Relaxed structures: I41/a BaWO4(101) on Pm-3m LaAlO3(110)

2 cells of BaWO4(101) on 4 of LaAlO3(110), with [11-1] along [001]; the film is strained by +4.9% and −0.4% in the plane and −1.7% along its normal. The learned potential PET-MAD placed the film on the substrate, for up to three pairs of terminations. DFT then relaxed up to 6 Å on each side of the interface, with the rest of the substrate held and the rest of the film rigid, and the same atoms of each slab alone.

The interface (28 Al, 16 Ba, 28 La, 148 O and 16 W atoms), relaxed in r2SCAN+rVV10:
236
Lattice="-7.5497 0 0 -3.7748 -10.6769 0 0 0 51.84" pbc="T T F"
O -9.436 -6.353 6.701
O -5.662 -6.353 6.701
O -5.662 -1.015 6.701
O -1.887 -1.015 6.701
O -7.549 -8.148 7.602
O -3.774 -8.148 7.602
O -7.549 -2.81 7.602
O -3.774 -2.81 7.602
La -7.549 -5.402 7.666
La -3.774 -5.402 7.666
La -7.549 -0.063 7.666
La -3.774 -0.063 7.666
Al -9.435 -7.852 7.775
Al -5.661 -7.852 7.775
Al -5.661 -2.514 7.775
Al -1.886 -2.514 7.775
O -9.435 -9.399 8.91
O -5.661 -9.399 8.91
O -5.661 -4.06 8.91
O -1.886 -4.06 8.91
O -9.437 -6.782 9.227
O -5.662 -6.782 9.227
O -5.662 -1.443 9.227
O -1.887 -1.443 9.227
Al -9.436 -10.673 10.385
O -7.549 -10.658 10.386
Al -5.661 -10.673 10.385
O -3.775 -10.658 10.386
La -7.551 -8.03 10.411
La -3.777 -8.03 10.411
O -7.549 -5.319 10.386
Al -5.661 -5.335 10.385
O -3.775 -5.319 10.386
Al -1.887 -5.335 10.385
La -7.551 -2.691 10.411
La -3.777 -2.691 10.411
O -9.436 -9.297 11.679
O -5.662 -9.297 11.679
O -5.662 -3.958 11.679
O -1.887 -3.958 11.679
O -9.435 -6.613 11.794
O -5.66 -6.613 11.794
O -5.66 -1.274 11.794
O -1.885 -1.274 11.794
Al -9.437 -8.008 13.062
O -7.55 -8.008 13.062
Al -5.662 -8.008 13.062
O -3.775 -8.008 13.062
La -7.55 -5.338 13.062
La -3.775 -5.338 13.062
O -7.55 -2.669 13.062
Al -5.662 -2.669 13.062
O -3.775 -2.669 13.062
Al -1.887 -2.669 13.062
La -3.775 0 13.062
La 0 0 13.062
O -9.437 -9.342 14.396
O -5.662 -9.342 14.396
O -9.437 -6.673 14.396
O -5.662 -6.673 14.396
O -5.662 -4.004 14.396
O -1.887 -4.004 14.396
O -5.662 -1.335 14.396
O -1.887 -1.335 14.396
La -7.55 -8.008 15.731
La -3.775 -8.008 15.731
O -7.55 -5.338 15.731
Al -5.662 -5.338 15.731
O -3.775 -5.338 15.731
Al -1.887 -5.338 15.731
La -7.55 -2.669 15.731
La -3.775 -2.669 15.731
Al -5.662 0 15.731
O -3.775 0 15.731
Al -1.887 0 15.731
O 0 0 15.731
O -9.437 -9.342 17.065
O -5.662 -9.342 17.065
O -9.437 -6.673 17.065
O -5.662 -6.673 17.065
O -5.662 -4.004 17.065
O -1.887 -4.004 17.065
O -5.662 -1.335 17.065
O -1.887 -1.335 17.065
Al -9.437 -8.008 18.4
O -7.55 -8.008 18.4
Al -5.662 -8.008 18.4
O -3.775 -8.008 18.4
La -7.55 -5.338 18.4
La -3.775 -5.338 18.4
O -7.55 -2.669 18.4
Al -5.662 -2.669 18.4
O -3.775 -2.669 18.4
Al -1.887 -2.669 18.4
La -3.775 0 18.4
La 0 0 18.4
O -9.407 -6.623 19.698
O -5.689 -6.602 19.669
O -5.688 -1.26 19.656
O -1.863 -1.264 19.66
O -9.468 -9.283 19.809
O -5.634 -9.275 19.819
O -5.622 -3.951 19.803
O -1.93 -3.954 19.808
O -7.548 -10.64 21.013
La -3.767 -2.684 21.048
La -7.558 -2.649 20.991
Al -9.42 -10.66 21.097
Al -5.681 -10.669 21.098
O -3.778 -10.643 21.135
La -7.567 -8.066 21.059
La -3.767 -8.007 21.098
Al -9.445 -5.364 21.108
Al -5.655 -5.361 21.088
O -3.771 -5.438 21.103
O -7.556 -5.21 21.074
O -5.832 -6.823 22.246
O -1.911 -1.467 22.2
O -5.644 -1.442 22.187
O -9.276 -6.802 22.326
O -9.405 -9.449 22.641
O -5.568 -4.142 22.584
O -1.982 -4.129 22.619
O -5.689 -9.47 22.651
Al -5.653 -2.559 23.529
O -7.535 -2.794 23.571
Al -1.898 -2.555 23.621
Al -5.669 -7.889 23.71
O -3.787 -7.935 23.656
La -7.558 -5.316 23.672
Al -9.434 -7.936 23.811
O -3.798 -2.719 23.789
La -7.57 -0.077 23.763
La -3.747 -5.411 24.011
O -7.518 -8.265 24.072
La -3.736 -0.094 24.12
O -5.75 -6.407 24.812
O -5.741 -1.269 24.812
O -1.824 -1.194 24.78
O -9.314 -6.423 24.904
O -9.827 -9.082 25.69
O -5.101 -9.253 25.89
O -7.972 -3.827 26.187
O -3.339 -4.171 26.266
Ba -7.482 -7.497 26.6
W -3.624 -9.323 26.893
Ba -5.503 -2.579 26.874
O -3.779 -0.381 27.075
W -1.833 -4.12 27.231
O -5.694 -5.751 27.539
O -7.21 -0.277 27.59
O -9.076 -5.701 27.988
O -3.761 -8.165 28.228
O -2.084 -2.919 28.538
O -8.504 -9.019 28.74
W -7.744 -10.618 28.772
O -6.703 -3.659 29.008
W -6.001 -5.291 29.187
O -6.172 -10.462 29.63
O -4.99 -1.201 29.561
O -7.03 -6.555 29.948
O -4.405 -5.243 30
Ba -7.828 -1.484 29.989
Ba -9.734 -6.982 30.114
Ba -5.859 -8.456 31.44
Ba -3.971 -3.118 31.44
O -8.511 -9.003 31.655
O -6.623 -3.664 31.655
O -3.616 -10.153 31.904
O -1.729 -4.814 31.904
O -3.72 -7.019 32.349
O -1.832 -1.681 32.349
W -9.566 -10.014 32.686
W -7.679 -4.676 32.686
O -7.04 -6.319 32.913
O -5.153 -0.981 32.913
O -6.33 -9.93 33.722
O -4.443 -4.591 33.722
W -3.794 -6.23 33.952
W -1.907 -0.892 33.952
O -9.638 -9.229 34.29
O -7.75 -3.89 34.29
O -2.197 -6.09 34.737
O -0.309 -0.752 34.737
O -4.848 -7.247 34.979
O -2.96 -1.908 34.979
Ba -7.504 -7.788 35.199
Ba -5.617 -2.449 35.199
Ba -3.662 -9.344 36.473
Ba -1.775 -4.005 36.473
O -6.314 -9.89 36.688
O -4.426 -4.552 36.688
O -7.082 -5.702 36.937
O -5.195 -0.363 36.937
O -9.073 -7.906 37.382
O -7.185 -2.568 37.382
W -5.482 -5.564 37.718
W -3.595 -0.225 37.718
O -4.843 -7.207 37.946
O -2.956 -1.868 37.946
O -2.246 -5.479 38.755
O -0.359 -0.14 38.755
W -9.147 -7.118 38.984
W -7.26 -1.779 38.984
O -7.441 -10.116 39.323
O -5.554 -4.778 39.323
O -7.55 -6.978 39.77
O -5.662 -1.639 39.77
O -10.201 -8.134 40.012
O -8.313 -2.796 40.012
Ba -5.308 -8.675 40.232
Ba -3.42 -3.337 40.232
Ba -8.989 -10.243 41.513
Ba -7.101 -4.904 41.513
O -2.231 -5.435 41.763
O -0.344 -0.096 41.763
O -4.905 -6.522 41.971
O -3.017 -1.184 41.971
O -6.988 -8.713 42.506
O -5.1 -3.375 42.506
W -3.291 -6.495 42.733
W -1.404 -1.157 42.733
O -10.257 -8.186 42.854
O -8.369 -2.848 42.854
O -7.528 -6.189 43.915
O -5.64 -0.851 43.915
W -7.029 -7.912 44.112
W -5.142 -2.574 44.112
O -3.283 -5.853 44.377
O -1.395 -0.514 44.377
O -5.432 -8.045 44.864
O -3.545 -2.707 44.864
Ba -10.786 -9.48 45.014
Ba -8.899 -4.142 45.014
O -8.238 -8.687 45.147
O -6.35 -3.349 45.147

The strained slab of I41/a BaWO4(101) alone (16 Ba, 64 O and 16 W atoms), relaxed in r2SCAN+rVV10:
96
Lattice="-7.5497 0 0 -3.7748 -10.6769 0 0 0 32" pbc="T T F"
O -10.525 -8.442 6.699
O -8.638 -3.103 6.699
Ba -7.977 -7.648 6.832
Ba -6.09 -2.309 6.832
O -5.785 -9.091 6.993
O -3.897 -3.752 6.993
O -6.032 -5.963 7.474
O -4.145 -0.624 7.474
W -4.181 -9.216 7.742
W -2.294 -3.877 7.742
O -9.34 -5.597 7.935
O -7.452 -0.259 7.935
O -8.521 -8.951 8.971
O -6.634 -3.613 8.971
W -7.919 -10.635 9.107
W -6.032 -5.297 9.107
O -4.221 -8.41 9.342
O -2.333 -3.071 9.342
O -6.298 -10.608 9.856
O -4.411 -5.27 9.856
O -7.093 -6.352 10.085
O -5.205 -1.013 10.085
Ba -9.764 -6.89 10.332
Ba -7.877 -1.551 10.332
Ba -5.898 -8.457 11.605
Ba -4.011 -3.119 11.605
O -8.55 -9.004 11.821
O -6.662 -3.665 11.821
O -3.656 -10.154 12.07
O -1.768 -4.815 12.07
O -3.759 -7.02 12.514
O -1.871 -1.682 12.514
W -9.606 -10.015 12.851
W -7.718 -4.677 12.851
O -7.079 -6.32 13.079
O -5.192 -0.982 13.079
O -6.369 -9.931 13.887
O -4.482 -4.592 13.887
W -3.833 -6.231 14.117
W -1.946 -0.893 14.117
O -9.677 -9.23 14.456
O -7.79 -3.891 14.456
O -2.236 -6.091 14.902
O -0.348 -0.753 14.902
O -4.887 -7.248 15.144
O -2.999 -1.909 15.144
Ba -7.543 -7.789 15.364
Ba -5.656 -2.45 15.364
Ba -3.701 -9.345 16.638
Ba -1.814 -4.007 16.638
O -6.353 -9.891 16.854
O -4.466 -4.553 16.854
O -7.121 -5.703 17.103
O -5.234 -0.364 17.103
O -9.112 -7.908 17.547
O -7.224 -2.569 17.547
W -5.522 -5.565 17.884
W -3.634 -0.226 17.884
O -4.883 -7.208 18.112
O -2.995 -1.869 18.112
O -2.285 -5.48 18.92
O -0.398 -0.141 18.92
W -9.186 -7.119 19.15
W -7.299 -1.781 19.15
O -7.48 -10.117 19.488
O -5.593 -4.779 19.488
O -7.589 -6.979 19.935
O -5.701 -1.64 19.935
O -10.24 -8.135 20.177
O -8.352 -2.797 20.177
Ba -5.347 -8.676 20.397
Ba -3.459 -3.338 20.397
Ba -9.028 -10.244 21.679
Ba -7.14 -4.905 21.679
O -2.271 -5.436 21.928
O -0.383 -0.097 21.928
O -4.944 -6.523 22.137
O -3.057 -1.185 22.137
O -7.027 -8.714 22.672
O -5.139 -3.376 22.672
W -3.33 -6.496 22.898
W -1.443 -1.158 22.898
O -10.296 -8.187 23.02
O -8.408 -2.849 23.02
O -7.567 -6.191 24.08
O -5.679 -0.852 24.08
W -7.069 -7.913 24.278
W -5.181 -2.575 24.278
O -3.322 -5.854 24.542
O -1.434 -0.515 24.542
O -5.471 -8.046 25.029
O -3.584 -2.708 25.029
Ba -10.825 -9.481 25.179
Ba -8.938 -4.143 25.179
O -8.277 -8.688 25.313
O -6.39 -3.35 25.313
